Relaxed structures: K3WO3F3

In K3WO3F3, one O atom in 9 was replaced by N, S or Cl. All runs used one cell of 30 atoms, in which the atoms and the lattice relaxed.

K3WO3F3 (R3), relaxed in HSE06:
{"group": "R3", "cell": {"a": 6.25, "c": 15.564}, "sites": [["F", "9b", 0.0517, 0.7912, 0.3558], ["K", "3a", 0, 0, 0.0039], ["K", "3a", 0, 0, 0.5035], ["K", "3a", 0, 0, 0.7724], ["O", "9b", 0.1175, 0.3865, 0.8788], ["W", "3a", 0, 0, 0.2617]]}

K3WO3F3 (R3), relaxed in PBEsol:
{"group": "R3", "cell": {"a": 6.196, "c": 15.421}, "sites": [["F", "9b", 0.0504, 0.7886, 0.3568], ["K", "3a", 0, 0, 0.0027], ["K", "3a", 0, 0, 0.5035], ["K", "3a", 0, 0, 0.7722], ["O", "9b", 0.1136, 0.3821, 0.8782], ["W", "3a", 0, 0, 0.262]]}

K3WO3F3 (R3), relaxed in r2SCAN+D3(BJ):
{"group": "R3", "cell": {"a": 6.208, "c": 15.07}, "sites": [["F", "9b", 0.0519, 0.7901, 0.357], ["K", "3a", 0, 0, 0.0091], ["K", "3a", 0, 0, 0.5072], ["K", "3a", 0, 0, 0.7709], ["O", "9b", 0.1165, 0.3828, 0.8756], ["W", "3a", 0, 0, 0.2603]]}

N substituting for O in K3WO3F3 (R3), 1 in 9, spin-polarized, relaxed in HSE06:
30
Lattice="3.1573 5.4604 0.0472 3.1033 -5.4292 -0.0331 -0.0351 -0.1151 -15.5803" pbc="T T T"
K 6.22 -0.08 -15.503
F 4.052 -3.061 -15.251
F 1.613 -2.208 -15.242
F 3.58 -0.515 -15.207
K 3.101 1.702 -13.92
K 3.079 -1.943 -12.948
O 1.518 0.213 -12.279
O 5.153 1.068 -12.278
O 2.644 3.813 -12.262
W 3.118 5.321 -11.475
K 3.089 1.679 -10.301
F 3.548 -4.147 -10.084
F 0.918 -1.277 -10.055
F 4.755 -0.388 -10.048
K 3.089 -1.931 -8.792
K 6.208 -0.044 -7.77
N 2.68 0.352 -7.215
O 4.748 2.174 -6.968
O 2.049 3.01 -7.01
W 3.158 1.855 -6.259
K 3.11 -1.811 -5.063
F 4.092 0.667 -4.828
F 1.688 1.549 -4.812
F 3.655 3.285 -4.746
K 3.107 -5.409 -3.569
K 3.136 1.846 -2.511
O 2.645 -3.284 -1.925
O 4.672 -1.424 -1.879
O 2.05 -0.599 -1.866
W 3.12 -1.786 -1.117

N substituting for O in K3WO3F3 (R3), 1 in 9, spin-polarized, relaxed in PBEsol:
30
Lattice="3.1308 5.4113 0.0483 3.0791 -5.3815 -0.0355 -0.0322 -0.1202 -15.4192" pbc="T T T"
K 6.172 -0.083 -15.354
F 4.021 -3.054 -15.078
F 1.591 -2.184 -15.07
F 3.567 -0.508 -15.034
K 3.078 1.682 -13.778
K 3.058 -1.932 -12.809
O 1.534 0.209 -12.164
O 5.099 1.073 -12.162
O 2.614 3.748 -12.143
W 3.096 5.267 -11.352
K 3.067 1.658 -10.202
F 3.537 -4.107 -9.97
F 0.917 -1.285 -9.937
F 4.71 -0.383 -9.927
K 3.072 -1.919 -8.706
K 6.172 -0.056 -7.688
N 2.657 0.328 -7.154
O 4.727 2.133 -6.922
O 2.005 2.999 -6.948
W 3.123 1.821 -6.194
K 3.089 -1.79 -5.028
F 4.055 0.656 -4.751
F 1.659 1.528 -4.751
F 3.637 3.273 -4.699
K 3.08 -5.363 -3.533
K 3.112 1.836 -2.484
O 2.613 -3.277 -1.916
O 4.661 -1.408 -1.87
O 2.019 -0.568 -1.857
W 3.095 -1.768 -1.102

N substituting for O in K3WO3F3 (R3), 1 in 9, spin-polarized, relaxed in r2SCAN:
30
Lattice="3.148 5.446 0.0477 3.0893 -5.412 -0.0348 -0.0328 -0.1201 -15.2741" pbc="T T T"
K 6.197 -0.082 -15.141
F 4.041 -3.063 -14.946
F 1.603 -2.212 -14.93
F 3.568 -0.518 -14.887
K 3.091 1.69 -13.666
K 3.073 -1.95 -12.659
O 1.53 0.218 -12.072
O 5.122 1.057 -12.078
O 2.652 3.776 -12.054
W 3.115 5.297 -11.267
K 3.085 1.671 -10.06
F 3.535 -4.13 -9.885
F 0.926 -1.279 -9.845
F 4.739 -0.393 -9.843
K 3.087 -1.932 -8.634
K 6.193 -0.04 -7.586
N 2.679 0.344 -7.111
O 4.744 2.177 -6.851
O 2.023 3.011 -6.897
W 3.142 1.848 -6.148
K 3.098 -1.804 -4.905
F 4.073 0.664 -4.714
F 1.673 1.538 -4.706
F 3.637 3.282 -4.636
K 3.088 -5.388 -3.513
K 3.121 1.844 -2.428
O 2.638 -3.279 -1.928
O 4.662 -1.397 -1.872
O 2.02 -0.584 -1.851
W 3.105 -1.776 -1.108

N substituting for O in K3WO3F3 (R3), 1 in 9, spin-polarized, relaxed in r2SCAN+D3(BJ):
30
Lattice="3.1364 5.4283 0.0466 3.0756 -5.3932 -0.0344 -0.0312 -0.1189 -15.1037" pbc="T T T"
K 6.172 -0.081 -14.952
F 4.025 -3.058 -14.775
F 1.593 -2.203 -14.758
F 3.559 -0.516 -14.711
K 3.081 1.685 -13.522
K 3.064 -1.942 -12.495
O 5.104 1.06 -11.963
O 1.536 0.219 -11.947
O 2.646 3.762 -11.939
W 3.107 5.281 -11.15
K 3.074 1.67 -9.931
F 3.522 -4.111 -9.77
F 0.92 -1.278 -9.728
F 4.715 -0.388 -9.734
K 3.074 -1.923 -8.547
K 6.167 -0.034 -7.479
N 2.667 0.339 -7.047
O 4.733 2.175 -6.782
O 2.011 3.001 -6.84
W 3.13 1.843 -6.085
K 3.082 -1.801 -4.831
F 4.056 0.653 -4.66
F 1.663 1.537 -4.646
F 3.622 3.272 -4.578
K 3.075 -5.367 -3.481
K 3.108 1.838 -2.378
O 2.625 -3.269 -1.926
O 4.649 -1.388 -1.863
O 2.008 -0.575 -1.841
W 3.092 -1.768 -1.102

S substituting for O in K3WO3F3 (R3), 1 in 9, relaxed in HSE06:
30
Lattice="3.1678 5.5716 0.1344 3.0696 -5.5153 -0.0684 -0.1643 -0.2902 -15.8233" pbc="T T T"
K 3.009 5.262 -15.64
F 3.918 -3.296 -15.507
F 1.473 -2.442 -15.496
F 3.427 -0.735 -15.443
K 2.987 1.509 -14.163
K 2.941 -2.208 -13.195
O 5.036 0.812 -12.572
O 1.431 -0.018 -12.506
O 2.603 3.654 -12.462
W 3.02 5.18 -11.672
K 2.948 1.494 -10.629
F 3.295 -4.397 -10.434
F 0.767 -1.47 -10.281
F 4.562 -0.624 -10.342
K 3.006 -2.217 -8.994
K 5.748 0.016 -8
S 2.508 0.342 -7.412
O 4.738 2.388 -6.825
O 2.157 3.322 -6.743
W 3.178 2.059 -6.109
K 3.134 -1.764 -4.991
F 4.067 0.744 -4.77
F 1.713 1.686 -4.689
F 3.715 3.281 -4.528
K 0.02 0.035 -3.59
K 3.124 1.853 -2.373
O 2.654 -3.332 -1.938
O 4.662 -1.445 -1.872
O 2.036 -0.646 -1.87
W 3.11 -1.832 -1.123

S substituting for O in K3WO3F3 (R3), 1 in 9, relaxed in PBEsol:
30
Lattice="3.1403 5.5291 0.1295 3.0348 -5.4683 -0.0739 -0.1388 -0.2929 -15.624" pbc="T T T"
K 3.007 5.217 -15.452
F 3.897 -3.291 -15.306
F 1.465 -2.421 -15.295
F 3.427 -0.73 -15.236
K 2.985 1.492 -13.991
K 2.938 -2.199 -13.022
O 1.478 -0.021 -12.36
O 5.004 0.825 -12.433
O 2.603 3.598 -12.322
W 3.029 5.132 -11.523
K 2.955 1.481 -10.508
F 3.3 -4.355 -10.292
F 4.531 -0.616 -10.203
F 0.795 -1.475 -10.13
K 3.032 -2.214 -8.862
K 5.694 0.034 -7.897
S 2.487 0.323 -7.348
O 4.717 2.382 -6.755
O 2.098 3.309 -6.691
W 3.137 2.043 -6.044
K 3.092 -1.747 -4.937
F 4.018 0.729 -4.701
F 1.674 1.676 -4.626
F 3.674 3.273 -4.468
K 3.048 -5.432 -3.62
K 3.089 1.84 -2.346
O 2.617 -3.323 -1.943
O 4.643 -1.425 -1.867
O 1.999 -0.615 -1.867
W 3.077 -1.815 -1.115

S substituting for O in K3WO3F3 (R3), 1 in 9, relaxed in r2SCAN:
30
Lattice="3.1591 5.5595 0.1334 3.0346 -5.4879 -0.0792 -0.1371 -0.3092 -15.5279" pbc="T T T"
K 3.022 5.226 -15.305
F 3.919 -3.314 -15.228
F 1.476 -2.463 -15.203
F 3.421 -0.756 -15.145
K 3.005 1.476 -13.931
K 2.967 -2.242 -12.917
O 5.05 0.767 -12.434
O 1.507 -0.032 -12.285
O 2.695 3.584 -12.259
W 3.073 5.134 -11.478
K 2.99 1.483 -10.441
F 3.257 -4.355 -10.282
F 4.549 -0.649 -10.189
F 0.809 -1.458 -10.046
K 3.082 -2.237 -8.774
K 5.689 0.053 -7.874
S 2.468 0.367 -7.31
O 4.713 2.409 -6.695
O 2.106 3.354 -6.615
W 3.136 2.075 -5.992
K 3.083 -1.737 -4.826
F 4.008 0.744 -4.661
F 1.675 1.702 -4.572
F 3.682 3.28 -4.403
K 3.037 -5.447 -3.629
K 3.091 1.841 -2.285
O 2.632 -3.331 -1.953
O 4.63 -1.413 -1.879
O 1.986 -0.637 -1.87
W 3.076 -1.823 -1.127

S substituting for O in K3WO3F3 (R3), 1 in 9, relaxed in r2SCAN+D3(BJ):
30
Lattice="3.144 5.5375 0.1319 3.0146 -5.4631 -0.0833 -0.1239 -0.3149 -15.363" pbc="T T T"
F 3.911 -3.316 -15.069
K 3.017 5.197 -15.132
F 1.474 -2.461 -15.038
F 3.415 -0.762 -14.981
K 3.006 1.456 -13.792
K 2.979 -2.25 -12.758
O 5.058 0.749 -12.35
O 1.547 -0.044 -12.146
O 2.725 3.547 -12.141
W 3.089 5.101 -11.364
K 3.001 1.485 -10.322
F 3.236 -4.322 -10.188
F 4.527 -0.653 -10.103
F 0.816 -1.453 -9.911
K 3.097 -2.233 -8.669
K 5.646 0.072 -7.792
S 2.44 0.372 -7.252
O 4.687 2.41 -6.631
O 2.079 3.357 -6.549
W 3.109 2.075 -5.932
K 3.053 -1.722 -4.759
F 3.974 0.736 -4.611
F 1.652 1.701 -4.517
F 3.658 3.266 -4.341
K 3.009 -5.423 -3.61
K 3.068 1.827 -2.236
O 2.612 -3.325 -1.951
O 4.606 -1.404 -1.878
O 1.963 -0.633 -1.867
W 3.055 -1.818 -1.125

Cl substituting for O in K3WO3F3 (R3), 1 in 9, spin-polarized, relaxed in HSE06:
30
Lattice="3.178 5.5549 0.1343 3.0828 -5.5 -0.097 -0.0925 -0.331 -15.813" pbc="T T T"
K 3.086 5.213 -15.589
F 3.987 -3.332 -15.513
F 1.555 -2.453 -15.461
F 3.536 -0.774 -15.421
K 3.065 1.472 -14.166
K 3.027 -2.238 -13.18
O 5.117 0.78 -12.55
O 1.488 -0.052 -12.508
O 2.67 3.606 -12.446
W 3.101 5.123 -11.648
K 3.049 1.452 -10.662
F 3.407 -4.451 -10.426
F 0.858 -1.526 -10.282
F 4.667 -0.675 -10.33
K 3.109 -2.309 -8.969
K 5.861 -0.08 -7.986
Cl 2.597 0.326 -7.61
O 4.823 2.238 -6.853
O 2.039 3.196 -6.825
W 3.234 2.127 -6.07
K 3.189 -1.781 -5.068
F 4.069 0.714 -4.759
F 1.71 1.636 -4.698
F 3.743 3.452 -4.656
K 3.081 -5.405 -3.623
K 3.119 1.868 -2.425
O 2.607 -3.289 -1.939
O 4.651 -1.442 -1.89
O 2.035 -0.595 -1.828
W 3.105 -1.806 -1.117

Cl substituting for O in K3WO3F3 (R3), 1 in 9, spin-polarized, relaxed in PBEsol:
30
Lattice="3.15 5.5056 0.1306 3.0531 -5.4496 -0.0992 -0.0781 -0.3298 -15.6326" pbc="T T T"
K 3.07 5.167 -15.421
F 3.961 -3.32 -15.325
F 1.539 -2.424 -15.273
F 3.528 -0.762 -15.23
K 3.052 1.458 -14.01
K 3.016 -2.222 -13.025
O 1.522 -0.05 -12.375
O 5.075 0.793 -12.425
O 2.657 3.547 -12.32
W 3.094 5.075 -11.514
K 3.041 1.44 -10.55
F 3.403 -4.399 -10.297
F 4.628 -0.664 -10.203
F 0.87 -1.525 -10.144
K 3.099 -2.288 -8.867
K 5.823 -0.075 -7.893
Cl 2.589 0.315 -7.543
O 4.805 2.22 -6.783
O 1.994 3.171 -6.775
W 3.198 2.098 -6.008
K 3.147 -1.766 -5.022
F 4.027 0.695 -4.692
F 1.674 1.621 -4.64
F 3.702 3.427 -4.594
K 3.046 -5.356 -3.583
K 3.086 1.853 -2.403
O 2.572 -3.28 -1.937
O 4.635 -1.42 -1.882
O 1.999 -0.563 -1.82
W 3.075 -1.787 -1.105

Cl substituting for O in K3WO3F3 (R3), 1 in 9, spin-polarized, relaxed in r2SCAN:
30
Lattice="3.1657 5.5405 0.1334 3.0578 -5.4781 -0.1007 -0.0824 -0.3401 -15.5332" pbc="T T T"
K 3.081 5.191 -15.266
F 3.974 -3.338 -15.24
F 1.547 -2.455 -15.175
F 3.525 -0.783 -15.128
K 3.063 1.455 -13.949
K 3.033 -2.254 -12.917
O 5.1 0.755 -12.402
O 1.529 -0.05 -12.313
O 2.716 3.557 -12.266
W 3.118 5.093 -11.469
K 3.064 1.447 -10.478
F 3.373 -4.418 -10.268
F 4.642 -0.69 -10.174
F 0.879 -1.516 -10.078
K 3.122 -2.312 -8.801
K 5.822 -0.062 -7.848
Cl 2.58 0.319 -7.499
O 4.81 2.241 -6.726
O 2 3.2 -6.711
W 3.205 2.125 -5.957
K 3.15 -1.769 -4.906
F 4.027 0.706 -4.648
F 1.68 1.636 -4.591
F 3.709 3.438 -4.529
K 3.043 -5.38 -3.574
K 3.092 1.864 -2.347
O 2.589 -3.281 -1.946
O 4.63 -1.409 -1.887
O 1.995 -0.577 -1.815
W 3.08 -1.792 -1.111

Cl substituting for O in K3WO3F3 (R3), 1 in 9, spin-polarized, relaxed in r2SCAN+D3(BJ):
30
Lattice="3.1509 5.5216 0.1313 3.0416 -5.4583 -0.1022 -0.0737 -0.3416 -15.3687" pbc="T T T"
F 3.963 -3.338 -15.079
K 3.073 5.17 -15.091
F 1.544 -2.448 -15.006
F 3.521 -0.787 -14.961
K 3.059 1.443 -13.812
K 3.039 -2.257 -12.758
O 5.098 0.745 -12.309
O 1.556 -0.057 -12.181
O 2.731 3.529 -12.151
W 3.123 5.069 -11.357
K 3.069 1.45 -10.361
F 3.357 -4.39 -10.168
F 4.619 -0.689 -10.081
F 0.881 -1.511 -9.95
K 3.119 -2.303 -8.71
K 5.79 -0.047 -7.755
Cl 2.561 0.318 -7.433
O 4.793 2.24 -6.659
O 1.98 3.2 -6.647
W 3.184 2.121 -5.899
K 3.127 -1.762 -4.833
F 3.999 0.696 -4.601
F 1.661 1.627 -4.541
F 3.687 3.428 -4.469
K 3.019 -5.359 -3.545
K 3.071 1.857 -2.304
O 2.568 -3.272 -1.942
O 4.61 -1.402 -1.883
O 1.976 -0.569 -1.806
W 3.061 -1.785 -1.107
